Relaxed structures: Cmce BaSiN2(010) on Pmc21 AlGaN2(100) [wurtzite (11-20)]

2 cells of BaSiN2(010) on 3 of AlGaN2(100), with [100] along [010]; the film is strained by +0.8% and −2.9% in the plane and +1.0% along its normal. The learned potential PET-MAD placed the film on the substrate, for up to three pairs of terminations. DFT then relaxed up to 6 Å on each side of the interface, with the rest of the substrate held and the rest of the film rigid, and the same atoms of each slab alone.

The strained slab of Cmce BaSiN2(010) alone (32 Ba, 64 N and 32 Si atoms), relaxed in r2SCAN+rVV10:
128
Lattice="0 5.4351 0 -15.2632 0 0 0 0 34.56" pbc="T T F"
Ba -8.081 0.021 6.838
Ba -0.45 0.021 6.838
Ba -12.606 2.74 6.838
Ba -4.974 2.74 6.838
N -12.91 0.022 7.532
N -5.279 0.022 7.532
N -7.777 2.737 7.532
N -0.145 2.737 7.532
N -10.344 1.381 7.579
N -2.712 1.381 7.579
N -10.343 4.098 7.581
N -2.712 4.098 7.581
Si -11.22 0.022 8.089
Si -3.589 0.022 8.089
Si -9.467 2.738 8.09
Si -1.835 2.738 8.09
Si -13.331 0.021 9.256
Si -5.699 0.021 9.256
Si -14.989 2.737 9.257
Si -7.357 2.737 9.257
N -11.649 0.022 9.815
N -4.017 0.022 9.815
N -9.039 2.737 9.815
N -1.407 2.737 9.815
N -14.158 4.096 9.846
N -6.527 4.096 9.846
N -14.161 1.378 9.85
N -6.529 1.378 9.85
Ba -8.96 0.017 10.581
Ba -1.328 0.017 10.581
Ba -11.728 2.741 10.58
Ba -4.096 2.741 10.58
Ba -12.766 0.028 12.506
Ba -5.135 0.028 12.506
Ba -7.923 2.729 12.507
Ba -0.291 2.729 12.507
N -7.816 0.021 13.268
N -0.184 0.021 13.268
N -10.344 1.379 13.254
N -2.713 1.379 13.254
N -12.874 2.733 13.268
N -5.242 2.733 13.268
N -10.346 4.098 13.257
N -2.714 4.098 13.257
Si -9.503 0.021 13.837
Si -1.871 0.021 13.837
Si -11.188 2.738 13.835
Si -3.556 2.738 13.835
Si -15.003 0.021 14.982
Si -7.372 0.021 14.982
Si -13.319 2.737 14.983
Si -5.688 2.737 14.983
N -11.632 2.739 15.549
N -4.001 2.739 15.549
N -9.057 0.02 15.552
N -1.425 0.02 15.552
N -14.161 1.379 15.565
N -6.529 1.379 15.565
N -14.161 4.097 15.564
N -6.53 4.097 15.564
Ba -11.74 0.012 16.312
Ba -4.108 0.012 16.312
Ba -8.952 2.752 16.312
Ba -1.32 2.752 16.312
Ba -7.923 0.011 18.249
Ba -0.291 0.011 18.249
Ba -12.766 2.745 18.248
Ba -5.135 2.745 18.248
N -12.874 0.016 19.01
N -5.242 0.016 19.01
N -10.346 1.38 19
N -2.714 1.38 19
N -7.816 2.738 19.011
N -0.184 2.738 19.011
N -10.344 4.097 18.996
N -2.713 4.097 18.996
Si -11.188 0.02 19.578
Si -3.556 0.02 19.578
Si -9.503 2.738 19.58
Si -1.871 2.738 19.58
Si -13.319 0.02 20.726
Si -5.688 0.02 20.726
Si -15.003 2.739 20.725
Si -7.372 2.739 20.725
N -11.632 0.021 21.292
N -4.001 0.021 21.292
N -14.161 1.379 21.306
N -6.53 1.379 21.306
N -9.057 2.738 21.294
N -1.425 2.738 21.294
N -14.161 4.096 21.308
N -6.529 4.096 21.308
Ba -8.952 0.034 22.054
Ba -1.32 0.034 22.054
Ba -11.74 2.73 22.054
Ba -4.108 2.73 22.054
Ba -12.775 0.021 23.986
Ba -5.144 0.021 23.986
Ba -7.905 2.744 23.987
Ba -0.273 2.744 23.987
N -10.345 1.379 24.694
N -2.714 1.379 24.694
N -10.336 4.098 24.699
N -2.705 4.098 24.699
N -7.83 0.026 24.753
N -0.198 0.026 24.753
N -12.85 2.743 24.752
N -5.219 2.743 24.752
Si -9.516 0.024 25.304
Si -1.885 0.024 25.304
Si -11.163 2.741 25.303
Si -3.531 2.741 25.303
Si -15.037 0.026 26.475
Si -7.405 0.026 26.475
Si -13.275 2.742 26.475
Si -5.643 2.742 26.475
N -9.099 0.025 27.029
N -1.467 0.025 27.029
N -14.156 1.384 26.997
N -6.524 1.384 26.997
N -11.581 2.74 27.027
N -3.949 2.74 27.027
N -14.157 4.1 26.992
N -6.526 4.1 26.992
Ba -11.911 0.025 27.814
Ba -4.279 0.025 27.814
Ba -8.763 2.741 27.822
Ba -1.132 2.741 27.822

The interface (36 Al, 32 Ba, 36 Ga, 136 N and 32 Si atoms), relaxed in r2SCAN+rVV10:
272
Lattice="0 5.4351 0 -15.2632 0 0 0 0 56" pbc="T T F"
N -14.648 0.947 7.431
N -9.56 0.947 7.431
N -4.472 0.947 7.431
N -12.105 4.485 7.431
N -7.017 4.485 7.431
N -1.93 4.485 7.431
Ga -12.839 0.736 7.611
Ga -7.752 0.736 7.611
Ga -2.664 0.736 7.611
Ga -10.296 4.695 7.611
Ga -5.208 4.695 7.611
Ga -0.12 4.695 7.611
Al -15.259 1.836 8.939
Al -10.171 1.836 8.939
Al -5.084 1.836 8.939
Al -12.718 3.597 8.938
Al -7.631 3.597 8.938
Al -2.543 3.597 8.938
N -12.06 1.845 8.963
N -6.972 1.845 8.963
N -1.884 1.845 8.963
N -14.607 3.588 8.964
N -9.519 3.588 8.964
N -4.431 3.588 8.964
N -14.685 0.953 10.541
N -9.597 0.953 10.541
N -4.509 0.953 10.541
N -12.142 4.481 10.54
N -7.054 4.481 10.54
N -1.966 4.481 10.54
Ga -12.723 0.906 10.564
Ga -7.635 0.906 10.564
Ga -2.547 0.906 10.564
Ga -10.18 4.528 10.564
Ga -5.092 4.528 10.564
Ga -0.004 4.528 10.564
N -12.069 1.85 12.114
Al -10.177 1.818 12.115
N -6.981 1.85 12.114
Al -5.09 1.818 12.115
N -1.894 1.85 12.114
Al -0.002 1.818 12.115
N -14.614 3.585 12.114
Al -12.722 3.617 12.115
N -9.526 3.585 12.114
Al -7.634 3.617 12.115
N -4.438 3.585 12.114
Al -2.546 3.617 12.115
N -14.683 0.944 13.683
Ga -12.722 0.915 13.683
N -9.595 0.944 13.683
Ga -7.634 0.915 13.683
N -4.507 0.944 13.683
Ga -2.546 0.915 13.683
N -12.139 4.491 13.683
Ga -10.178 4.52 13.683
N -7.051 4.491 13.683
Ga -5.09 4.52 13.683
N -1.963 4.491 13.683
Ga -0.002 4.52 13.683
Al -10.176 1.816 15.254
Al -5.088 1.816 15.254
Al 0 1.816 15.254
N -12.064 1.854 15.254
N -6.976 1.854 15.254
N -1.889 1.854 15.254
N -14.608 3.581 15.254
Al -12.72 3.619 15.254
N -9.52 3.581 15.254
Al -7.632 3.619 15.254
N -4.433 3.581 15.254
Al -2.544 3.619 15.254
N -14.683 0.944 16.824
Ga -12.722 0.915 16.824
N -9.595 0.944 16.824
Ga -7.634 0.915 16.824
N -4.507 0.944 16.824
Ga -2.546 0.915 16.824
N -12.139 4.491 16.824
Ga -10.178 4.52 16.824
N -7.051 4.491 16.824
Ga -5.09 4.52 16.824
N -1.963 4.491 16.824
Ga -0.002 4.52 16.824
Al -10.176 1.816 18.395
Al -5.088 1.816 18.395
Al 0 1.816 18.395
N -12.064 1.854 18.395
N -6.976 1.854 18.395
N -1.889 1.854 18.395
N -14.608 3.581 18.395
Al -12.72 3.619 18.395
N -9.52 3.581 18.395
Al -7.632 3.619 18.395
N -4.433 3.581 18.395
Al -2.544 3.619 18.395
N -4.495 0.919 19.93
N -12.126 4.516 19.93
N -14.691 0.939 19.999
Ga -12.735 0.927 19.968
Ga -7.631 0.928 19.989
Ga -2.533 0.895 19.955
N -9.59 0.961 19.967
Ga -10.165 4.54 19.955
N -7.059 4.496 19.999
Ga -5.103 4.508 19.968
N -1.959 4.474 19.967
Ga 0.001 4.507 19.989
Al -5.096 1.798 21.457
N -1.891 1.799 21.533
N -12.081 1.869 21.534
Al -10.182 1.869 21.505
Al -12.727 3.637 21.457
N -9.523 3.636 21.533
N -4.449 3.566 21.534
Al -2.551 3.566 21.505
Al -15.258 1.789 21.626
N -6.981 1.862 21.563
N -14.613 3.573 21.563
Al -7.626 3.646 21.627
N -4.48 0.884 23.012
N -12.112 4.551 23.012
Ga -2.512 0.801 23.096
N -9.592 1.045 23.115
N -1.96 4.39 23.115
Ga -10.143 4.634 23.096
Ga -12.765 0.916 23.153
Ga -7.642 0.957 23.218
Ga -5.133 4.519 23.153
Ga -0.011 4.477 23.218
N -14.706 0.908 23.258
N -7.075 4.527 23.258
Al -5.257 1.978 24.238
Al -12.889 3.457 24.238
Al -10.281 2.195 24.398
Al -2.649 3.24 24.398
N -12.03 1.923 24.635
N -4.398 3.513 24.635
N -1.895 1.659 24.661
N -6.963 1.936 24.706
N -14.595 3.499 24.706
N -9.526 3.775 24.661
Al -0.09 1.815 24.973
Al -7.721 3.619 24.974
Ba -2.498 0.027 26.796
Ba -10.13 5.408 26.796
N -0.034 1.446 27.091
N -7.666 3.989 27.091
Ba -5.301 2.643 27.178
Ba -12.933 2.791 27.178
N -12.779 0.052 27.541
N -5.148 5.381 27.541
N -2.641 2.677 27.552
N -10.272 2.759 27.552
N -7.817 1.25 27.821
N -0.186 4.185 27.819
Si -14.479 0.108 27.982
Si -8.588 2.728 28.003
Si -0.956 2.707 28.003
Si -6.847 5.326 27.982
Si -12.371 0.147 29.254
Si -3.026 2.58 29.275
Si -10.658 2.855 29.275
Si -4.739 5.287 29.253
N -14.072 0.293 29.735
N -1.327 2.463 29.749
N -8.959 2.973 29.75
N -6.44 5.139 29.735
N -3.937 1.243 29.837
N -11.569 4.191 29.841
N -11.488 1.482 29.863
N -3.856 3.952 29.866
Ba -9.067 0.105 30.537
Ba -1.435 5.335 30.537
Ba -6.337 2.62 30.621
Ba -13.969 2.809 30.621
Ba -10.102 2.726 32.508
Ba -2.47 2.726 32.508
Ba -12.89 5.426 32.509
Ba -5.258 5.426 32.509
N -7.681 1.361 33.26
N -0.05 1.361 33.26
N -12.783 2.719 33.271
N -5.151 2.719 33.271
N -7.68 4.077 33.256
N -0.048 4.077 33.256
N -10.21 5.431 33.27
N -2.578 5.431 33.27
Si -8.523 0.001 33.838
Si -0.891 0.001 33.838
Si -14.47 2.719 33.84
Si -6.838 2.719 33.84
Si -10.655 0 34.985
Si -3.023 0 34.985
Si -12.338 2.719 34.985
Si -4.707 2.719 34.985
N -8.968 0.001 35.552
N -1.336 0.001 35.552
N -11.497 1.359 35.566
N -3.865 1.359 35.566
N -14.024 2.718 35.554
N -6.392 2.718 35.554
N -11.496 4.077 35.568
N -3.865 4.077 35.568
Ba -13.919 0.015 36.314
Ba -6.287 0.015 36.314
Ba -9.075 2.71 36.315
Ba -1.443 2.71 36.315
Ba -10.102 0.008 38.251
Ba -2.47 0.008 38.251
Ba -12.89 2.709 38.252
Ba -5.258 2.709 38.252
N -12.783 0.001 39.013
N -5.151 0.001 39.013
N -7.68 1.36 38.999
N -0.048 1.36 38.999
N -10.21 2.713 39.013
N -2.578 2.713 39.013
N -7.681 4.078 39.002
N -0.05 4.078 39.002
Si -14.47 0.001 39.582
Si -6.838 0.001 39.582
Si -8.523 2.718 39.58
Si -0.891 2.718 39.58
Si -12.338 0.002 40.727
Si -4.707 0.002 40.727
Si -10.655 2.718 40.728
Si -3.023 2.718 40.728
N -14.024 0.001 41.297
N -6.392 0.001 41.297
N -11.496 1.359 41.31
N -3.865 1.359 41.31
N -8.968 2.719 41.294
N -1.336 2.719 41.294
N -11.497 4.077 41.309
N -3.865 4.077 41.309
Ba -13.919 2.732 42.057
Ba -6.287 2.732 42.057
Ba -9.075 5.428 42.057
Ba -1.443 5.428 42.057
Ba -12.872 0.006 43.989
Ba -5.24 0.006 43.989
Ba -10.111 2.719 43.988
Ba -2.479 2.719 43.988
N -7.672 1.361 44.701
N -0.04 1.361 44.701
N -7.681 4.077 44.697
N -0.049 4.077 44.697
N -10.186 0.006 44.755
N -2.554 0.006 44.755
N -12.796 2.724 44.755
N -5.165 2.724 44.755
Si -8.498 0.004 45.306
Si -0.867 0.004 45.306
Si -14.483 2.722 45.307
Si -6.852 2.722 45.307
Si -10.61 0.004 46.477
Si -2.978 0.004 46.477
Si -12.373 2.724 46.477
Si -4.741 2.724 46.477
N -8.916 0.003 47.03
N -1.285 0.003 47.03
N -11.493 1.363 46.995
N -3.861 1.363 46.995
N -14.066 2.723 47.032
N -6.434 2.723 47.032
N -11.491 4.082 46.999
N -3.86 4.082 46.999
Ba -13.73 0.004 47.824
Ba -6.099 0.004 47.824
Ba -9.246 2.723 47.816
Ba -1.615 2.723 47.816
